Relaxed crystal structures

CuAsP (P21/c), relaxed in r2SCAN:
{"group": "P2_1/c", "cell": {"a": 5.906, "b": 5.002, "c": 7.758, "beta": 112.94}, "sites": [["Cu", "4e", 0.1346, 0.4955, 0.4151], ["P", "4e", 0.232, 0.7773, 0.6961], ["As", "4e", 0.3969, 0.1314, 0.579]]}

Cu2As3P (P-1), relaxed in r2SCAN:
{"group": "P-1", "cell": {"a": 5.991, "b": 5.062, "c": 7.916, "alpha": 90.01, "beta": 111.65, "gamma": 90.48}, "sites": [["Cu", "2i", 0.164, 0.4517, 0.4424], ["Cu", "2i", 0.8557, 0.9864, 0.0745], ["As", "2i", 0.2331, 0.7877, 0.6934], ["As", "2i", 0.7736, 0.2794, 0.7918], ["P", "2i", 0.4139, 0.1198, 0.5764], ["As", "2i", 0.6035, 0.6291, 0.922]]}

CaCuP (P63/mmc), relaxed in PBE0:
{"group": "P6_3/mmc", "cell": {"a": 4.052, "c": 7.822}, "sites": [["Ca", "2a", 0, 0, 0], ["Cu", "2d", "1/3", "2/3", 0.75], ["P", "2c", "1/3", "2/3", 0.25]]}

Cu2As3P (Pc), relaxed in r2SCAN:
{"group": "Pc", "cell": {"a": 5.995, "b": 5.066, "c": 7.92, "beta": 111.69}, "sites": [["Cu", "2a", 0.16, 0.2052, 0.439], ["Cu", "2a", 0.8511, 0.2692, 0.5708], ["As", "2a", 0.2213, 0.543, 0.7006], ["As", "2a", 0.7625, 0.9737, 0.2992], ["P", "2a", 0.4016, 0.8723, 0.5831], ["As", "2a", 0.5904, 0.6224, 0.4277]]}

Cu2As3P (R-3), relaxed in r2SCAN:
{"group": "R-3", "cell": {"a": 8.262, "c": 10.223}, "sites": [["Cu", "3a", 0, 0, 0], ["Cu", "9e", 0.5, 0, 0], ["P", "6c", 0, 0, 0.392], ["As", "18f", 0.2469, 0.994, 0.8727]]}
